Relaxed structures from a DFT study of Mn on B's site in BN (F-43m)

They can include metastable forms and reference structures, such as a clean host or a free molecule. Learned potentials proposed many of the starting structures, and made any amorphous part.

A periodic cell (B127MnN128, charge +1, net moment 3 μB), relaxed in r2SCAN:
256
Lattice="-7.2192 7.2192 7.2192 7.2192 -7.2192 7.2192 7.2192 7.2192 -7.2192" pbc="T T T"
N 4.514 4.513 -4.512
N 8.119 4.506 -4.506
N 6.316 6.316 -4.513
B 3.622 3.612 -3.613
B 7.218 3.607 -3.606
B 10.815 3.617 -3.614
B 5.415 5.415 -3.608
B 9.019 5.414 -3.608
B 3.61 7.221 -3.608
B 7.217 7.22 -3.609
B 5.414 9.022 -3.609
B 3.609 10.824 -3.608
N 4.515 2.707 -2.707
N 8.119 2.707 -2.706
N 11.716 2.716 -2.708
N 2.723 4.529 -2.708
N 6.316 4.513 -2.707
N 9.917 4.518 -2.708
N 4.515 6.321 -2.706
N 8.117 6.319 -2.708
N 2.707 8.121 -2.707
N 4.514 9.923 -2.708
N 2.712 11.723 -2.708
B 7.219 1.805 -1.804
B 10.814 1.809 -1.806
B 1.843 3.649 -1.798
B 5.418 3.611 -1.804
B 9.017 3.613 -1.806
B 3.621 5.426 -1.801
B 7.217 5.416 -1.805
B 1.805 7.223 -1.804
B 5.417 7.222 -1.804
B 3.611 9.023 -1.805
B 1.807 10.823 -1.806
N 8.12 0.902 -0.903
N 11.722 0.905 -0.902
N 2.715 2.705 -0.902
N 6.317 2.707 -0.903
N 9.921 2.71 -0.901
N 4.514 4.514 -0.901
N 8.119 4.514 -0.903
N 2.709 6.32 -0.901
N 6.317 6.318 -0.902
N 0.902 8.122 -0.903
N 4.513 8.122 -0.902
N 2.708 9.924 -0.903
N 0.905 11.726 -0.901
B 7.218 0.001 -0.002
B 10.817 -0.005 0.006
B 1.859 1.79 0.035
B 5.419 1.805 0.001
B 9.019 1.805 0.001
B 12.578 1.82 0.036
B 3.62 3.614 0.006
B 7.219 3.608 -0.002
B 10.806 3.624 0.005
B -0.016 3.665 0.036
B 1.809 5.425 0.006
B 5.417 5.415 0
B 9.017 5.419 -0.001
B -0.001 7.224 0.001
B 3.61 7.222 0
B 1.803 9.024 -0.002
B -0.001 10.824 0.001
B 3.614 10.823 -0.001
B 1.819 12.611 0.005
B 0.014 14.383 0.036
N 8.12 -0.899 0.9
N 2.736 0.894 0.926
N 6.317 0.903 0.902
N 9.922 0.902 0.904
N 0.897 2.702 0.891
N 4.516 2.708 0.904
N 8.12 2.706 0.902
N 11.701 2.715 0.927
N -0.911 4.541 0.927
N 2.708 4.513 0.902
N 6.317 4.509 0.899
N 9.917 4.517 0.906
N 0.902 6.321 0.904
N 4.511 6.316 0.901
N 8.12 6.317 0.902
N -0.902 8.123 0.902
N 2.703 8.123 0.9
N 0.901 9.925 0.902
N 4.512 9.925 0.902
N -0.904 11.727 0.904
N 2.711 11.722 0.906
N 0.91 13.507 0.926
B 3.61 -1.806 1.806
B 7.216 -1.794 1.795
B 10.827 -1.806 1.806
B 1.812 -0.008 1.82
B 5.418 0.002 1.806
B 9.02 0.001 1.805
B 12.629 -0.004 1.807
B -0.001 1.805 1.807
B 3.625 1.805 1.818
B 7.219 1.805 1.805
B 10.812 1.804 1.818
B -1.813 3.617 1.82
B 1.808 3.614 1.807
B 5.417 3.608 1.805
B 9.019 3.607 1.806
B 0 5.43 1.818
B 3.61 5.415 1.806
B 7.221 5.403 1.795
B -1.803 7.223 1.806
B 1.803 7.223 1.805
B 5.411 7.216 1.796
B -0.001 9.024 1.805
B 3.598 9.026 1.795
B -1.804 10.825 1.805
B 1.802 10.825 1.806
B -0.001 12.618 1.818
N 4.509 -2.705 2.707
N 8.122 -2.69 2.693
N 2.708 -0.904 2.711
N 6.316 -0.898 2.706
N 9.927 -0.9 2.707
N 0.902 0.902 2.705
N 4.518 0.904 2.713
N 8.12 0.902 2.708
N 11.73 0.902 2.706
N -0.903 2.707 2.705
N 2.707 2.708 2.706
N 6.317 2.707 2.708
N 9.919 2.705 2.713
N -2.71 4.514 2.712
N 0.902 4.512 2.706
N 4.51 4.509 2.707
N 8.121 4.507 2.706
N -0.901 6.323 2.713
N 2.704 6.316 2.707
N 6.315 6.299 2.693
N -2.703 8.121 2.706
N 0.902 8.123 2.708
N 4.494 8.121 2.693
N -0.903 9.925 2.708
N 2.702 9.927 2.706
B 7.208 -3.571 3.579
B 5.406 -1.791 3.605
B 9.026 -1.792 3.607
B 3.609 0.005 3.612
B 7.217 0.004 3.609
B 1.804 1.806 3.61
B 5.417 1.806 3.613
B 9.02 1.804 3.613
B 0.001 3.609 3.61
B 3.608 3.608 3.611
B 7.22 3.605 3.609
B -1.801 5.414 3.612
B 1.803 5.413 3.611
B 5.411 5.401 3.607
B 9.031 5.401 3.605
B -3.597 7.211 3.605
B 0 7.222 3.613
B 3.596 7.216 3.607
B 7.229 7.18 3.578
B -1.801 9.023 3.609
B 1.8 9.025 3.609
B 5.375 9.034 3.579
N 6.224 8.029 4.417
N 6.307 -2.693 4.511
N 4.506 -0.894 4.511
N 8.121 -0.899 4.512
N -0.902 0.903 4.511
N 2.704 0.906 4.511
N 6.317 0.904 4.513
N 0.901 2.706 4.511
N 4.511 2.707 4.513
N 8.12 2.705 4.514
N -0.9 4.509 4.511
N 2.703 4.508 4.513
N 6.316 4.509 4.512
N -2.699 6.311 4.511
N 0.902 6.316 4.513
N 4.495 6.3 4.511
N 8.13 6.302 4.511
N -4.498 8.113 4.511
N -0.901 8.122 4.514
N 2.703 8.121 4.512
B 5.347 -3.543 5.417
B 3.584 -1.78 5.414
B 7.214 -1.791 5.413
B 1.797 0.007 5.414
B 5.411 0.006 5.414
B -0.001 1.805 5.414
B 3.607 1.806 5.414
B 7.219 1.805 5.415
B -1.798 3.602 5.414
B 1.801 3.607 5.415
B 5.413 3.606 5.415
B -3.586 5.39 5.414
B 0.001 5.412 5.414
B 3.597 5.402 5.418
B 7.223 5.4 5.413
B -5.348 7.152 5.417
B -1.799 7.216 5.414
B 1.8 7.218 5.415
B 5.375 7.18 5.421
B -3.596 9.019 5.413
Mn 7.218 -5.414 5.501
N 4.466 -2.662 6.318
N 8.119 -2.699 6.318
N 2.693 -0.889 6.316
N 6.313 -0.897 6.318
N 0.899 0.905 6.317
N 4.51 0.905 6.316
N -0.9 2.704 6.317
N 2.705 2.707 6.318
N 6.316 2.706 6.316
N -2.694 4.498 6.316
N 0.901 4.51 6.318
N 4.509 4.509 6.318
N -4.468 6.272 6.318
N -0.901 6.315 6.316
N 2.703 6.315 6.318
N 6.319 6.308 6.318
N -2.703 8.118 6.318
N 6.148 -4.344 6.417
N -6.15 7.953 6.416
B 5.399 -1.782 7.224
B -0.001 0.001 7.218
B 3.604 0.006 7.218
B -1.805 1.804 7.218
B 1.803 1.805 7.218
B 5.415 1.805 7.217
B 0 3.609 7.218
B 3.608 3.606 7.219
B -1.799 5.41 7.218
B 1.801 5.414 7.219
B 5.409 5.403 7.225
B -3.588 7.205 7.224
N 6.321 -6.312 8.111
N 4.506 -0.894 8.125
N -0.903 0.902 8.124
N 2.706 0.904 8.121
N 0.902 2.707 8.124
N 4.515 2.706 8.119
N -0.902 4.512 8.121
N 2.707 4.512 8.121
N -2.699 6.312 8.125
N 4.51 6.316 8.121
B 3.608 -1.803 9.025
B 1.809 -0.005 9.018
B -0.001 1.805 9.019
B 3.62 1.802 9.015
B -1.811 3.615 9.018
B 1.807 3.613 9.015
N 2.709 -0.905 9.926
N 0.904 0.9 9.926
N -0.906 2.71 9.926
N 2.724 2.708 9.912
B 1.843 1.794 10.798
N 0.994 2.799 11.636

A periodic cell (B127MnN128, charge +1, net moment 3 μB), relaxed in HSE06:
256
Lattice="-7.1926 7.1926 7.1926 7.1926 -7.1926 7.1926 7.1926 7.1926 -7.1926" pbc="T T T"
N 4.497 4.497 -4.496
N 8.089 4.489 -4.49
N 6.293 6.294 -4.497
B 3.609 3.599 -3.599
B 7.191 3.593 -3.593
B 10.775 3.604 -3.602
B 5.395 5.396 -3.595
B 8.985 5.395 -3.595
B 3.597 7.194 -3.595
B 7.191 7.193 -3.596
B 5.394 8.989 -3.596
B 3.596 10.784 -3.595
N 4.498 2.697 -2.697
N 8.09 2.697 -2.696
N 11.673 2.707 -2.698
N 2.713 4.512 -2.698
N 6.293 4.496 -2.697
N 9.881 4.501 -2.698
N 4.499 6.298 -2.697
N 2.697 8.091 -2.697
N 2.702 11.68 -2.698
B 7.192 1.798 -1.798
B 10.774 1.803 -1.8
B 1.838 3.636 -1.79
B 5.398 3.597 -1.797
B 8.984 3.6 -1.799
B 3.608 5.407 -1.795
B 7.191 5.396 -1.799
B 1.799 7.196 -1.797
B 5.397 7.196 -1.798
B 3.598 8.99 -1.799
B 1.801 10.783 -1.799
N 8.09 0.899 -0.9
N 11.679 0.902 -0.898
N 2.705 2.695 -0.899
N 6.294 2.697 -0.9
N 9.884 2.701 -0.898
N 4.498 4.497 -0.898
N 8.089 4.497 -0.9
N 2.699 6.297 -0.898
N 6.293 6.295 -0.898
N 0.898 8.092 -0.9
N 4.496 8.092 -0.898
N 2.699 9.887 -0.9
N 0.902 11.683 -0.898
B 7.192 0.002 -0.002
B 10.778 -0.005 0.005
B 1.854 1.782 0.036
B 5.399 1.798 0.001
B 8.986 1.798 0.001
B 12.53 1.814 0.036
B 3.606 3.601 0.005
B 7.192 3.595 -0.002
B 10.766 3.611 0.005
B -0.016 3.652 0.036
B 1.802 5.405 0.005
B 5.397 5.395 -0.001
B 8.984 5.399 -0.002
B -0.001 7.197 0.001
B 3.596 7.196 -0.001
B 1.796 8.991 -0.002
B -0.001 10.784 0.001
B 3.601 10.783 -0.002
B 1.812 12.565 0.005
B 0.015 14.329 0.036
N 8.09 -0.896 0.896
N 2.726 0.891 0.923
N 6.294 0.9 0.899
N 9.885 0.899 0.901
N 0.893 2.692 0.887
N 4.499 2.698 0.901
N 8.09 2.697 0.899
N 11.658 2.705 0.923
N -0.908 4.525 0.923
N 2.698 4.496 0.898
N 6.294 4.492 0.896
N 9.88 4.501 0.903
N 0.899 6.298 0.901
N 4.494 6.293 0.898
N 8.089 6.294 0.899
N -0.899 8.093 0.899
N 2.693 8.093 0.896
N 0.898 9.889 0.899
N 4.495 9.888 0.899
N -0.9 11.684 0.901
N 2.702 11.679 0.903
N 0.907 13.457 0.923
B 3.597 -1.8 1.799
B 7.19 -1.787 1.789
B 10.788 -1.799 1.799
B 1.806 -0.008 1.812
B 5.398 0.002 1.799
B 8.987 0.001 1.798
B 12.583 -0.004 1.799
B -0.001 1.798 1.799
B 3.612 1.798 1.811
B 7.192 1.798 1.798
B 10.772 1.798 1.811
B -1.807 3.604 1.812
B 1.801 3.6 1.799
B 5.397 3.595 1.798
B 8.986 3.594 1.799
B 0 5.41 1.811
B 3.596 5.395 1.799
B 7.194 5.383 1.789
B -1.796 7.197 1.799
B 1.796 7.196 1.798
B 5.391 7.189 1.79
B -0.001 8.991 1.798
B 3.585 8.993 1.789
B -1.797 10.786 1.798
B 1.795 10.785 1.799
B -0.001 12.571 1.811
N 4.493 -2.695 2.697
N 8.092 -2.68 2.683
N 2.699 -0.901 2.701
N 6.293 -0.895 2.696
N 9.89 -0.896 2.696
N 0.899 0.899 2.694
N 4.501 0.901 2.703
N 8.09 0.899 2.698
N 11.687 0.899 2.696
N -0.9 2.697 2.694
N 2.697 2.698 2.696
N 6.294 2.697 2.698
N 9.883 2.695 2.703
N -2.7 4.498 2.702
N 0.899 4.495 2.696
N 4.494 4.493 2.696
N 8.091 4.491 2.696
N -0.898 6.3 2.703
N 2.694 6.292 2.696
N 6.292 6.276 2.684
N -2.693 8.092 2.696
N 0.898 8.093 2.698
N 4.478 8.091 2.684
N -0.899 9.889 2.698
N 2.692 9.89 2.696
B 7.181 -3.556 3.564
B 5.386 -1.784 3.591
B 8.993 -1.785 3.593
B 3.595 0.005 3.598
B 7.191 0.004 3.596
B 1.797 1.8 3.597
B 5.397 1.799 3.599
B 8.987 1.797 3.599
B 0.001 3.596 3.597
B 3.594 3.595 3.598
B 7.193 3.592 3.596
B -1.794 5.394 3.598
B 1.796 5.393 3.598
B 5.391 5.382 3.593
B 8.998 5.381 3.591
B -3.583 7.185 3.591
B 0 7.196 3.6
B 3.583 7.19 3.593
B 7.203 7.152 3.564
B -1.794 8.99 3.596
B 1.793 8.992 3.596
B 5.354 9.002 3.564
N 6.203 8.001 4.402
N 6.284 -2.683 4.494
N 0.895 -0.896 4.494
N 4.489 -0.891 4.495
N 8.091 -0.896 4.495
N -0.899 0.9 4.494
N 2.694 0.903 4.494
N 6.294 0.901 4.497
N -2.695 2.694 4.494
N 0.898 2.696 4.494
N 4.494 2.698 4.496
N 8.091 2.696 4.497
N -0.896 4.493 4.494
N 2.692 4.491 4.496
N 6.293 4.492 4.495
N -2.689 6.288 4.495
N 0.899 6.293 4.496
N 4.478 6.277 4.495
N 8.1 6.279 4.494
N -4.481 8.082 4.494
N -0.898 8.092 4.497
N 2.693 8.092 4.495
B 5.325 -3.527 5.396
B 3.57 -1.773 5.394
B 7.187 -1.784 5.393
B 1.79 0.007 5.394
B 5.391 0.006 5.394
B -0.001 1.798 5.394
B 3.594 1.799 5.394
B 7.192 1.798 5.395
B -1.791 3.589 5.394
B 1.795 3.593 5.395
B 5.393 3.592 5.395
B -3.572 5.369 5.394
B 0.001 5.393 5.394
B 3.584 5.382 5.398
B 7.197 5.38 5.393
B -5.326 7.123 5.396
B -1.793 7.189 5.394
B 1.794 7.192 5.395
B 5.354 7.153 5.402
B -3.583 8.986 5.393
Mn 7.192 -5.394 5.481
N 4.449 -2.652 6.295
N 8.089 -2.689 6.294
N 2.682 -0.885 6.293
N 6.29 -0.894 6.295
N 0.895 0.902 6.294
N 4.493 0.901 6.293
N -0.896 2.694 6.294
N 2.695 2.697 6.294
N 6.293 2.697 6.293
N -2.684 4.481 6.293
N 0.898 4.494 6.294
N 4.493 4.492 6.294
N -4.45 6.248 6.295
N -0.897 6.292 6.293
N 2.694 6.292 6.294
N 6.296 6.285 6.294
N -2.693 8.088 6.295
N 6.124 -4.327 6.391
N -6.126 7.923 6.391
B 5.38 -1.776 7.197
B -0.001 0.001 7.191
B 3.591 0.006 7.191
B -1.798 1.798 7.191
B 1.797 1.798 7.191
B 5.395 1.798 7.19
B 0 3.595 7.191
B 3.595 3.593 7.192
B -1.793 5.39 7.191
B 1.795 5.394 7.192
B 5.389 5.384 7.198
B -3.575 7.178 7.197
N 6.298 -6.289 8.08
N 4.49 -0.89 8.095
N -0.9 0.899 8.094
N 2.696 0.901 8.091
N 0.899 2.697 8.094
N 4.498 2.696 8.089
N -0.898 4.495 8.091
N 2.697 4.496 8.091
N -2.689 6.288 8.095
N 4.494 6.293 8.091
B 3.594 -1.797 8.992
B 1.803 -0.005 8.985
B -0.001 1.798 8.986
B 3.607 1.796 8.981
B -1.804 3.602 8.985
B 1.801 3.599 8.982
N 2.699 -0.901 9.89
N 0.901 0.896 9.89
N -0.902 2.7 9.89
N 2.714 2.698 9.876
B 1.838 1.787 10.757
N 0.99 2.788 11.594

A periodic cell (B127MnN128, charge +1, net moment 1 μB), relaxed in HSE06:
256
Lattice="-7.1926 7.1926 7.1926 7.1926 -7.1926 7.1926 7.1926 7.1926 -7.1926" pbc="T T T"
B 7.191 7.154 -7.154
N 8.095 6.276 -6.276
N 6.292 8.092 -6.291
B 7.191 5.383 -5.383
B 5.389 7.188 -5.386
N 4.5 4.498 -4.497
N 8.09 4.492 -4.491
N 6.293 6.293 -4.494
N 4.493 8.092 -4.493
B 3.612 3.602 -3.602
B 7.192 3.594 -3.594
B 10.777 3.602 -3.602
B 5.397 5.396 -3.594
B 8.987 5.395 -3.595
B 3.597 7.195 -3.593
B 5.393 8.99 -3.593
B 3.595 10.786 -3.594
N 4.499 2.698 -2.698
N 8.09 2.697 -2.697
N 11.677 2.7 -2.7
N 2.722 4.518 -2.7
N 6.294 4.496 -2.696
N 9.884 4.498 -2.698
N 4.501 6.3 -2.696
N 2.696 8.092 -2.696
B 3.609 1.798 -1.798
B 7.192 1.798 -1.798
B 10.775 1.798 -1.798
B 1.846 3.64 -1.797
B 5.399 3.598 -1.797
B 8.986 3.598 -1.799
B 3.611 5.408 -1.796
B 7.192 5.395 -1.798
B 1.798 7.195 -1.797
B 5.397 7.196 -1.797
B 3.596 8.991 -1.798
B 1.798 10.786 -1.799
N 4.499 0.898 -0.898
N 8.09 0.9 -0.899
N 11.677 0.897 -0.896
N 2.707 2.7 -0.896
N 6.294 2.697 -0.899
N 9.885 2.698 -0.898
N 0.9 4.498 -0.899
N 4.5 4.498 -0.898
N 8.09 4.496 -0.899
N 2.699 6.296 -0.899
N 6.294 6.295 -0.899
N 4.495 8.093 -0.899
N 2.696 9.89 -0.9
N 0.899 11.688 -0.899
N 1.017 0.8 -0.8
B 3.612 -0.005 0.006
B 7.192 0.002 -0.002
B 10.777 -0.006 0.006
B 1.846 1.799 0.044
B 5.399 1.799 0.002
B 8.986 1.797 0.002
B 12.538 1.797 0.044
B 0.001 3.635 0.039
B 3.608 3.602 0.006
B 7.193 3.594 -0.002
B 10.772 3.602 0.006
B 1.803 5.402 0.005
B 5.397 5.395 -0.001
B 8.987 5.396 -0.002
B 0 7.195 0
B 3.595 7.195 -0.002
B 1.794 8.991 -0.003
B -0.001 10.786 0
B 3.597 10.787 -0.002
B 1.804 12.574 0.004
N 4.5 -0.901 0.902
N 8.09 -0.895 0.896
N 11.686 -0.9 0.9
N 2.722 0.896 0.922
N 6.294 0.9 0.9
N 9.884 0.898 0.902
N 0.9 2.697 0.902
N 4.5 2.698 0.902
N 8.09 2.697 0.9
N 11.662 2.7 0.922
N -0.903 4.513 0.917
N 2.698 4.496 0.9
N 6.294 4.492 0.896
N 9.884 4.498 0.902
N 0.898 6.295 0.9
N 4.493 6.292 0.896
N -0.898 8.092 0.898
N 2.69 8.093 0.893
N 0.897 9.89 0.898
N 4.493 9.89 0.897
N -0.899 11.686 0.9
N 2.698 11.685 0.901
B 3.596 -1.798 1.798
B 7.191 -1.787 1.787
B 10.789 -1.798 1.799
B 1.804 -0.004 1.811
B 5.397 0.002 1.8
B 8.987 0.002 1.799
B -0.001 1.798 1.806
B 3.611 1.8 1.812
B 7.192 1.798 1.799
B 10.773 1.797 1.812
B -1.805 3.6 1.811
B 1.803 3.601 1.806
B 5.397 3.595 1.799
B 8.987 3.594 1.8
B 0.001 5.406 1.809
B 3.596 5.395 1.799
B 7.194 5.383 1.787
B -1.795 7.194 1.798
B 1.795 7.195 1.797
B 5.388 7.189 1.785
B -0.001 8.991 1.797
B 3.581 8.992 1.785
B -1.796 10.787 1.797
B 1.794 10.787 1.798
N 4.493 -2.696 2.697
N 8.095 -2.68 2.68
N 2.698 -0.9 2.701
N 6.293 -0.897 2.697
N 9.891 -0.896 2.696
N 0.899 0.899 2.698
N 4.501 0.9 2.704
N 8.09 0.899 2.699
N -0.9 2.697 2.698
N 2.699 2.697 2.7
N 6.294 2.698 2.699
N 9.883 2.696 2.704
N -2.699 4.497 2.701
N 0.898 4.496 2.699
N 4.493 4.492 2.696
N 8.091 4.494 2.697
N -0.898 6.297 2.701
N 2.691 6.291 2.695
N 6.289 6.276 2.68
N -2.693 8.091 2.695
N 0.898 8.092 2.697
N 4.47 8.089 2.675
N -0.899 9.889 2.697
N 2.692 9.891 2.695
B 7.191 -3.558 3.558
B 5.389 -1.79 3.592
B 8.997 -1.785 3.593
B -0.001 0 3.599
B 3.597 0.003 3.599
B 7.192 0.003 3.597
B 1.798 1.799 3.599
B 5.397 1.799 3.6
B 8.987 1.798 3.6
B 0 3.596 3.599
B 3.595 3.594 3.599
B 7.193 3.594 3.597
B -1.795 5.394 3.598
B 1.795 5.393 3.599
B 5.388 5.381 3.593
B 8.996 5.387 3.592
B -3.585 7.187 3.591
B 0 7.195 3.599
B 3.579 7.187 3.591
B 7.193 7.154 3.558
B -1.794 8.99 3.595
B 1.793 8.992 3.595
B 5.345 8.992 3.553
N 8.209 -4.396 4.397
N 6.175 7.993 4.397
N 6.292 -2.695 4.496
N 0.897 -0.898 4.495
N 4.493 -0.897 4.495
N 8.092 -0.898 4.496
N -0.898 0.901 4.496
N 2.696 0.9 4.496
N 6.294 0.899 4.497
N -2.697 2.696 4.496
N 0.897 2.696 4.496
N 4.495 2.697 4.497
N 8.09 2.697 4.497
N -4.494 4.493 4.495
N -0.898 4.494 4.495
N 2.69 4.489 4.497
N 6.292 4.495 4.496
N -2.693 6.291 4.495
N 0.898 6.293 4.496
N 4.47 6.271 4.493
N 8.092 6.291 4.496
N -4.485 8.089 4.493
N -0.898 8.092 4.496
N 2.693 8.091 4.495
Mn 7.192 -5.394 5.395
B 5.345 -3.552 5.394
B 3.581 -1.784 5.393
B 7.192 -1.79 5.395
B 1.794 0.004 5.394
B 5.393 0.003 5.394
B -0.001 1.798 5.395
B 3.596 1.798 5.395
B 7.192 1.798 5.395
B -1.795 3.593 5.394
B 1.794 3.593 5.395
B 5.393 3.594 5.395
B -3.582 5.381 5.393
B -0.001 5.394 5.395
B 3.581 5.381 5.396
B 7.192 5.386 5.395
B -5.346 7.149 5.394
B 5.345 7.149 5.396
B -1.794 7.191 5.394
B 1.793 7.191 5.395
N 4.47 -2.675 6.296
N 2.69 -0.893 6.293
N 6.292 -0.898 6.294
N 0.897 0.901 6.294
N 4.495 0.899 6.293
N 8.09 0.899 6.292
N -0.898 2.696 6.294
N 2.696 2.696 6.294
N 6.294 2.697 6.292
N -2.691 4.489 6.293
N 0.897 4.494 6.294
N 4.493 4.493 6.294
N -4.471 6.271 6.296
N -0.899 6.293 6.293
N 2.692 6.291 6.295
N 6.292 6.291 6.294
N 6.175 -4.396 6.393
B 5.388 -1.785 7.197
B 0 0 7.19
B 3.595 0.002 7.19
B -1.799 1.799 7.19
B 1.798 1.797 7.19
B 5.397 1.798 7.189
B -0.001 3.596 7.19
B 3.597 3.594 7.191
B -1.796 5.393 7.191
B 1.794 5.394 7.191
B 5.389 5.387 7.198
N 0.898 -0.9 8.09
N 4.493 -0.896 8.093
N -0.9 0.899 8.091
N 2.699 0.899 8.09
N 0.899 2.697 8.091
N 4.501 2.696 8.086
N -0.899 4.496 8.09
N 2.698 4.497 8.088
B 3.596 -1.798 8.991
B 1.803 -0.005 8.983
B -0.001 1.798 8.983
B 3.611 1.797 8.977
B -1.804 3.601 8.983
B 1.804 3.6 8.978
N 2.698 -0.9 9.889
N 0.9 0.899 9.888
N -0.901 2.697 9.888
N 2.722 2.7 9.868
B 1.846 1.797 10.745
